Relaxed structures: P6/mmm BaAg5(11-21) on P21/m HfSe3(10-1)

2 cells of BaAg5(11-21) on 3 of HfSe3(10-1), with [1-100] along [101]; the film is strained by +3.5% and +2.0% in the plane and −2.5% along its normal. The learned potential PET-MAD placed the film on the substrate, for up to three pairs of terminations. DFT then relaxed up to 6 Å on each side of the interface, with the rest of the substrate held and the rest of the film rigid, and the same atoms of each slab alone.

The interface (50 Ag, 10 Ba, 30 Hf and 90 Se atoms), relaxed in r2SCAN+rVV10:
180
Lattice="0 10.2875 0 -11.1691 0 0 0 0 50.4" pbc="T T F"
Se -10.238 6.624 7.551
Se -6.515 6.624 7.551
Se -2.792 6.624 7.551
Se -10.244 3.109 7.756
Se -6.521 3.109 7.756
Se -2.798 3.109 7.756
Se -8.375 9.56 7.872
Se -4.652 9.56 7.872
Se -0.929 9.56 7.872
Hf -8.38 5.003 8.524
Hf -4.657 5.003 8.524
Hf -0.934 5.003 8.524
Hf -10.241 8.6 9.611
Hf -6.518 8.6 9.611
Hf -2.795 8.6 9.611
Se -8.378 0.262 10.008
Se -4.655 0.262 10.008
Se -0.932 0.262 10.008
Se -10.238 3.699 10.048
Se -6.515 3.699 10.048
Se -2.792 3.699 10.048
Se -8.376 6.836 10.514
Se -4.653 6.836 10.514
Se -0.93 6.836 10.514
Se -10.238 8.842 12.527
Se -6.515 8.842 12.527
Se -2.792 8.842 12.527
Se -8.377 1.552 12.862
Se -4.654 1.552 12.862
Se -0.931 1.552 12.862
Se -10.238 5.1 12.872
Se -6.515 5.1 12.872
Se -2.792 5.1 12.872
Hf -8.377 7.043 13.32
Hf -4.654 7.043 13.32
Hf -0.931 7.043 13.32
Hf -10.238 0.533 14.591
Hf -6.515 0.533 14.591
Hf -2.792 0.533 14.591
Se -8.377 2.476 15.039
Se -4.654 2.476 15.039
Se -0.931 2.476 15.039
Se -10.238 6.023 15.049
Se -6.515 6.023 15.049
Se -2.792 6.023 15.049
Se -8.377 9.021 15.383
Se -4.654 9.021 15.383
Se -0.931 9.021 15.383
Se -10.238 0.721 17.448
Se -6.515 0.721 17.448
Se -2.792 0.721 17.448
Se -8.377 3.719 17.783
Se -4.654 3.719 17.783
Se -0.931 3.719 17.783
Se -10.238 7.266 17.792
Se -6.515 7.266 17.792
Se -2.792 7.266 17.792
Hf -8.377 9.209 18.241
Hf -4.654 9.209 18.241
Hf -0.931 9.209 18.241
Hf -10.238 2.699 19.511
Hf -6.515 2.699 19.511
Hf -2.792 2.699 19.511
Se -8.377 4.642 19.96
Se -4.654 4.642 19.96
Se -0.931 4.642 19.96
Se -10.238 8.19 19.969
Se -6.515 8.19 19.969
Se -2.792 8.19 19.969
Se -8.377 0.9 20.304
Se -4.654 0.9 20.304
Se -0.931 0.9 20.304
Se -10.238 2.888 22.369
Se -6.515 2.888 22.369
Se -2.792 2.888 22.369
Se -8.377 5.886 22.704
Se -4.654 5.886 22.704
Se -0.931 5.886 22.704
Se -10.238 9.433 22.713
Se -6.515 9.433 22.713
Se -2.792 9.433 22.713
Hf -8.377 1.089 23.162
Hf -4.654 1.089 23.162
Hf -0.931 1.089 23.162
Hf -10.238 4.866 24.432
Hf -6.515 4.866 24.432
Hf -2.792 4.866 24.432
Se -10.238 0.069 24.89
Se -6.515 0.069 24.89
Se -2.792 0.069 24.89
Se -8.377 6.809 24.88
Se -4.654 6.809 24.88
Se -0.931 6.809 24.88
Se -8.377 3.066 25.225
Se -4.654 3.066 25.225
Se -0.931 3.066 25.225
Se -2.799 5.041 27.247
Se -6.515 5.044 27.258
Se -10.239 5.064 27.265
Se -8.394 8.032 27.399
Se -4.706 8.068 27.374
Se -0.914 8.148 27.443
Se -2.784 1.319 27.743
Se -10.225 1.333 27.787
Se -6.525 1.317 27.776
Hf -8.382 3.311 28.106
Hf -4.652 3.287 28.086
Hf -0.933 3.304 28.085
Hf -2.827 7.218 28.881
Hf -10.261 7.219 29.091
Hf -6.543 7.177 29.086
Se -6.475 2.42 29.932
Se -2.785 2.375 29.896
Se -10.312 2.434 29.959
Se -4.684 5.334 30.113
Se -8.391 5.401 30.051
Se -0.911 5.412 30.077
Se -8.421 8.835 30.289
Se -4.686 8.741 30.368
Se -1.1 8.91 30.484
Ba -8.344 1.133 32.151
Ag -2.764 10.1 32.327
Ag -5.438 3.828 32.381
Ag -11.137 4.011 32.386
Ba -2.766 6.544 32.402
Ag -8.222 4.62 32.531
Ag -2.613 2.945 32.584
Ag -10.967 8.679 32.632
Ag -8.197 7.994 32.701
Ag -5.479 8.98 32.734
Ag -4.648 1.298 33.763
Ag -10.16 6.294 33.863
Ag -6.759 2.932 34.679
Ba -0.991 1.222 34.829
Ag -9.491 3.732 34.807
Ag -1.137 4.641 34.812
Ag -3.908 3.827 34.857
Ba -6.575 6.289 34.893
Ag -9.429 8.916 34.944
Ag -3.773 9.073 34.902
Ag -6.721 9.869 34.897
Ag -1.035 8.036 34.971
Ag -8.649 1.254 36.043
Ag -3.065 6.38 36.049
Ba -5.032 1.227 37.254
Ag -10.617 2.942 37.254
Ag -7.824 3.799 37.254
Ag -2.24 3.799 37.254
Ag -5.032 4.656 37.254
Ba -10.617 6.371 37.254
Ag -5.032 8.085 37.254
Ag -7.824 8.943 37.254
Ag -2.24 8.943 37.254
Ag -10.617 9.8 37.254
Ag -1.414 1.225 38.462
Ag -6.998 6.369 38.462
Ba -9.011 1.226 39.583
Ag -3.412 2.883 39.639
Ag -6.243 3.796 39.62
Ag -0.66 3.803 39.617
Ag -8.995 4.717 39.639
Ba -3.426 6.37 39.583
Ag -8.997 8.027 39.639
Ag -6.244 8.947 39.617
Ag -0.658 8.94 39.62
Ag -3.41 9.861 39.639
Ag -5.382 1.226 40.897
Ag -10.967 6.37 40.897
Ag -10.246 3.734 41.933
Ag -4.664 3.864 41.935
Ag -4.662 8.878 41.933
Ag -10.249 9.008 41.935
Ag -7.437 2.887 41.977
Ag -1.852 4.712 41.978
Ag -1.853 8.031 41.977
Ag -7.437 9.856 41.978
Ba -1.812 1.223 42.189
Ba -7.396 6.367 42.189
Ag -9.506 1.227 42.818
Ag -3.921 6.371 42.818

The strained slab of P6/mmm BaAg5(11-21) alone (50 Ag and 10 Ba atoms), relaxed in r2SCAN+rVV10:
60
Lattice="0 10.2875 0 -11.1691 0 0 0 0 24" pbc="T T F"
Ba -8.371 1.263 6.769
Ba -2.787 6.406 6.769
Ag -2.622 2.935 6.949
Ag -8.207 4.734 6.949
Ag -8.207 8.079 6.949
Ag -2.623 9.878 6.949
Ag -11.094 3.822 7.009
Ag -5.51 3.848 7.009
Ag -11.095 8.991 7.009
Ag -5.51 8.966 7.009
Ag -4.649 1.263 8.084
Ag -10.234 6.407 8.084
Ba -1.063 1.263 9.268
Ag -6.701 2.877 9.284
Ag -9.468 3.835 9.284
Ag -3.884 3.834 9.284
Ag -1.117 4.792 9.284
Ba -6.648 6.407 9.268
Ag -1.116 8.02 9.284
Ag -9.468 8.978 9.284
Ag -3.884 8.978 9.284
Ag -6.701 9.936 9.284
Ag -8.711 1.263 10.43
Ag -3.126 6.407 10.43
Ba -5.066 1.262 11.661
Ag -10.651 2.977 11.661
Ag -7.858 3.834 11.661
Ag -2.274 3.834 11.661
Ag -5.066 4.692 11.661
Ba -10.651 6.406 11.661
Ag -5.066 8.121 11.661
Ag -7.858 8.978 11.661
Ag -2.274 8.978 11.661
Ag -10.651 9.835 11.661
Ag -1.448 1.261 12.869
Ag -7.032 6.404 12.869
Ba -9.045 1.262 13.99
Ag -3.446 2.919 14.045
Ag -6.277 3.832 14.026
Ag -0.694 3.839 14.023
Ag -9.029 4.753 14.046
Ba -3.46 6.405 13.99
Ag -9.031 8.063 14.045
Ag -6.278 8.982 14.023
Ag -0.692 8.976 14.026
Ag -3.444 9.896 14.046
Ag -5.416 1.261 15.304
Ag -11.001 6.405 15.304
Ag -10.28 3.77 16.34
Ag -4.698 3.9 16.342
Ag -4.696 8.914 16.34
Ag -10.283 9.044 16.342
Ag -7.471 2.922 16.384
Ag -1.886 4.747 16.384
Ag -1.886 8.066 16.384
Ag -7.471 9.891 16.384
Ba -1.845 1.258 16.595
Ba -7.43 6.402 16.595
Ag -9.54 1.263 17.224
Ag -3.955 6.407 17.224

The interface (50 Ag, 10 Ba, 30 Hf and 90 Se atoms), relaxed in r2SCAN+rVV10:
180
Lattice="0 10.2875 0 -11.1691 0 0 0 0 48" pbc="T T F"
Se -10.238 6.624 6.57
Se -6.515 6.624 6.57
Se -2.792 6.624 6.57
Se -10.244 3.109 6.775
Se -6.521 3.109 6.775
Se -2.798 3.109 6.775
Se -8.375 9.56 6.891
Se -4.652 9.56 6.891
Se -0.929 9.56 6.891
Hf -8.38 5.003 7.543
Hf -4.657 5.003 7.543
Hf -0.934 5.003 7.543
Hf -10.241 8.6 8.63
Hf -6.518 8.6 8.63
Hf -2.795 8.6 8.63
Se -8.378 0.262 9.027
Se -4.655 0.262 9.027
Se -0.932 0.262 9.027
Se -10.238 3.699 9.067
Se -6.515 3.699 9.067
Se -2.792 3.699 9.067
Se -8.376 6.836 9.534
Se -4.653 6.836 9.534
Se -0.93 6.836 9.534
Se -10.238 8.842 11.546
Se -6.515 8.842 11.546
Se -2.792 8.842 11.546
Se -8.377 1.552 11.881
Se -4.654 1.552 11.881
Se -0.931 1.552 11.881
Se -10.238 5.1 11.891
Se -6.515 5.1 11.891
Se -2.792 5.1 11.891
Hf -8.377 7.043 12.339
Hf -4.654 7.043 12.339
Hf -0.931 7.043 12.339
Hf -10.238 0.533 13.61
Hf -6.515 0.533 13.61
Hf -2.792 0.533 13.61
Se -8.377 2.476 14.058
Se -4.654 2.476 14.058
Se -0.931 2.476 14.058
Se -10.238 6.023 14.068
Se -6.515 6.023 14.068
Se -2.792 6.023 14.068
Se -8.377 9.021 14.403
Se -4.654 9.021 14.403
Se -0.931 9.021 14.403
Se -10.238 0.721 16.467
Se -6.515 0.721 16.467
Se -2.792 0.721 16.467
Se -8.377 3.719 16.802
Se -4.654 3.719 16.802
Se -0.931 3.719 16.802
Se -10.238 7.266 16.812
Se -6.515 7.266 16.812
Se -2.792 7.266 16.812
Hf -8.377 9.209 17.26
Hf -4.654 9.209 17.26
Hf -0.931 9.209 17.26
Hf -10.238 2.699 18.53
Hf -6.515 2.699 18.53
Hf -2.792 2.699 18.53
Se -8.377 4.642 18.979
Se -4.654 4.642 18.979
Se -0.931 4.642 18.979
Se -10.238 8.19 18.988
Se -6.515 8.19 18.988
Se -2.792 8.19 18.988
Se -8.377 0.9 19.323
Se -4.654 0.9 19.323
Se -0.931 0.9 19.323
Se -10.238 2.888 21.388
Se -6.515 2.888 21.388
Se -2.792 2.888 21.388
Se -8.377 5.886 21.723
Se -4.654 5.886 21.723
Se -0.931 5.886 21.723
Se -10.238 9.433 21.732
Se -6.515 9.433 21.732
Se -2.792 9.433 21.732
Hf -8.377 1.089 22.181
Hf -4.654 1.089 22.181
Hf -0.931 1.089 22.181
Hf -10.238 4.866 23.451
Hf -6.515 4.866 23.451
Hf -2.792 4.866 23.451
Se -10.238 0.069 23.909
Se -6.515 0.069 23.909
Se -2.792 0.069 23.909
Se -8.377 6.809 23.9
Se -4.654 6.809 23.9
Se -0.931 6.809 23.9
Se -8.377 3.066 24.244
Se -4.654 3.066 24.244
Se -0.931 3.066 24.244
Se -10.241 5.04 26.26
Se -6.516 5.041 26.26
Se -2.782 5.052 26.302
Se -0.938 8.046 26.442
Se -8.388 8.149 26.438
Se -4.609 8.116 26.484
Se -10.237 1.285 26.827
Se -6.494 1.315 26.757
Se -2.772 1.341 26.769
Hf -8.384 3.263 27.076
Hf -4.657 3.314 27.111
Hf -0.911 3.291 27.111
Hf -6.537 7.211 27.95
Hf -10.225 7.194 28.059
Hf -2.767 7.193 28.134
Se -6.525 2.365 28.905
Se -2.865 2.348 28.98
Se -10.217 2.407 28.975
Se -8.337 5.326 28.974
Se -0.962 5.33 29.066
Se -4.636 5.396 29.139
Se -0.897 8.69 29.471
Se -4.678 8.832 29.484
Se -8.334 8.612 29.604
Ag -4.607 0.958 30.669
Ag -10.114 5.962 30.904
Ba -0.956 0.96 31.264
Ba -6.597 6.144 31.528
Ag -3.866 3.484 31.734
Ag -1.105 4.43 31.713
Ag -6.69 9.662 31.747
Ag -6.622 2.527 31.839
Ag -9.423 3.45 31.833
Ag -1.048 7.699 31.879
Ag -3.841 8.584 31.901
Ag -9.408 8.495 31.956
Ag -8.654 0.897 33.027
Ag -3.057 6.03 33.023
Ag -10.687 2.529 34.105
Ag -2.241 3.456 34.092
Ag -5.079 4.341 34.113
Ag -10.697 9.498 34.123
Ba -4.962 0.912 34.17
Ag -7.833 3.475 34.156
Ag -5.044 7.736 34.212
Ag -2.242 8.592 34.192
Ag -7.772 8.676 34.192
Ba -10.654 5.965 34.254
Ag -1.456 0.9 35.331
Ag -7.025 6.038 35.348
Ba -9.012 0.889 36.541
Ag -3.427 2.603 36.541
Ag -6.219 3.461 36.541
Ag -0.635 3.461 36.541
Ag -9.012 4.318 36.541
Ba -3.427 6.032 36.541
Ag -9.012 7.747 36.541
Ag -6.219 8.604 36.541
Ag -0.635 8.604 36.541
Ag -3.427 9.462 36.541
Ag -5.365 0.888 37.756
Ag -10.95 6.032 37.756
Ba -1.845 0.887 38.894
Ag -7.386 2.513 38.91
Ag -10.214 3.471 38.932
Ag -4.631 3.455 38.928
Ag -1.8 4.411 38.912
Ba -7.429 6.031 38.894
Ag -1.802 7.656 38.91
Ag -10.215 8.599 38.928
Ag -4.63 8.615 38.932
Ag -7.384 9.555 38.912
Ag -9.411 0.89 40.141
Ag -3.826 6.034 40.141
Ag -2.977 3.435 41.205
Ag -8.563 3.491 41.205
Ag -8.561 8.579 41.205
Ag -2.978 8.635 41.205
Ag -0.295 2.5 41.258
Ag -5.878 4.426 41.26
Ag -5.88 7.643 41.258
Ag -0.294 9.57 41.26
Ba -5.687 0.886 41.419
Ba -0.103 6.03 41.419

The strained slab of P6/mmm BaAg5(11-21) alone (50 Ag and 10 Ba atoms), relaxed in r2SCAN+rVV10:
60
Lattice="0 10.2875 0 -11.1691 0 0 0 0 24" pbc="T T F"
Ag -4.54 0.931 6.771
Ag -10.123 6.076 6.769
Ba -1.048 0.931 7.378
Ba -6.632 6.075 7.374
Ag -6.594 2.612 7.627
Ag -1.013 4.401 7.623
Ag -1.013 7.75 7.623
Ag -6.594 9.539 7.627
Ag -3.792 3.425 7.676
Ag -9.378 3.582 7.676
Ag -9.379 8.569 7.676
Ag -3.793 8.725 7.676
Ag -8.642 0.931 8.711
Ag -3.061 6.075 8.713
Ag -10.633 2.569 9.946
Ag -5.052 4.437 9.943
Ag -5.051 7.713 9.944
Ag -10.633 9.581 9.946
Ba -5.03 0.931 9.984
Ag -7.809 3.494 9.979
Ag -2.222 3.513 9.978
Ba -10.616 6.075 9.983
Ag -2.222 8.637 9.979
Ag -7.809 8.656 9.979
Ag -1.457 0.931 11.115
Ag -7.042 6.075 11.117
Ba -9.007 0.931 12.339
Ag -3.422 2.645 12.339
Ag -6.215 3.503 12.339
Ag -0.63 3.503 12.339
Ag -9.007 4.36 12.339
Ba -3.422 6.074 12.339
Ag -9.007 7.789 12.339
Ag -6.215 8.646 12.339
Ag -0.63 8.646 12.339
Ag -3.422 9.504 12.339
Ag -5.36 0.93 13.555
Ag -10.945 6.074 13.555
Ba -1.84 0.929 14.693
Ag -7.381 2.555 14.709
Ag -10.21 3.513 14.73
Ag -4.626 3.497 14.727
Ag -1.795 4.453 14.711
Ba -7.425 6.073 14.693
Ag -1.797 7.698 14.709
Ag -10.211 8.641 14.727
Ag -4.625 8.657 14.73
Ag -7.38 9.597 14.711
Ag -9.406 0.932 15.94
Ag -3.821 6.076 15.94
Ag -8.558 3.533 17.004
Ag -2.972 3.478 17.003
Ag -8.556 8.621 17.003
Ag -2.973 8.677 17.004
Ag -0.29 2.542 17.057
Ag -5.874 4.468 17.059
Ag -5.875 7.685 17.057
Ag -0.289 9.612 17.059
Ba -5.682 0.928 17.218
Ba -0.098 6.072 17.218
